Relaxed crystal structures

Ag5Au3S4 (P1), relaxed in r2SCAN:
{"group": "P1", "cell": {"a": 4.691, "b": 4.791, "c": 12.997, "alpha": 90.72, "beta": 89.98, "gamma": 111.44}, "sites": [["Ag", "1a", 0, 0, 0], ["Ag", "1a", -0.0412, 0.8709, 0.2258], ["Ag", "1a", 0.4368, 0.0564, 0.7531], ["Ag", "1a", 0.3983, 0.4223, 0.1491], ["Ag", "1a", 0.7202, 0.3256, 0.5057], ["Au", "1a", 0.2222, 0.5608, 0.8968], ["Au", "1a", 0.2748, 0.5185, 0.6311], ["Au", "1a", 0.2321, 0.5764, 0.3703], ["S", "1a", 0.4575, 0.8755, 0.0335], ["S", "1a", 0.5867, 0.782, 0.4997], ["S", "1a", 0.9972, 0.2244, 0.764], ["S", "1a", 0.8635, 0.3335, 0.2466]]}

AgAuS (P21/m), relaxed in r2SCAN:
{"group": "P2_1/m", "cell": {"a": 4.21, "b": 5.967, "c": 5.783, "beta": 70.65}, "sites": [["Ag", "2a", 0, 0, 0], ["Au", "2c", 0, 0, 0.5], ["S", "2e", 0.3157, 0.25, 0.1972]]}

AgAuS2 (C2/m), relaxed in r2SCAN:
{"group": "C2/m", "cell": {"a": 7.888, "b": 3.524, "c": 6.544, "beta": 111.81}, "sites": [["Ag", "2a", 0, 0, 0], ["Au", "2d", 0, 0.5, 0.5], ["S", "4i", 0.1541, 0, 0.7405]]}

AgAu3S2 (R-3m), relaxed in r2SCAN:
{"group": "R-3m", "cell": {"a": 6.829, "c": 10.742}, "sites": [["Ag", "3a", 0, 0, 0], ["Au", "9e", 0.5, 0, 0], ["S", "6c", 0, 0, 0.2246]]}

Ag3AuS2 (R-3m), relaxed in r2SCAN:
{"group": "R-3m", "cell": {"a": 7.918, "c": 8.445}, "sites": [["Ag", "9d", 0.5, 0, 0.5], ["Au", "3b", 0, 0, 0.5], ["S", "6c", 0, 0, 0.2298]]}
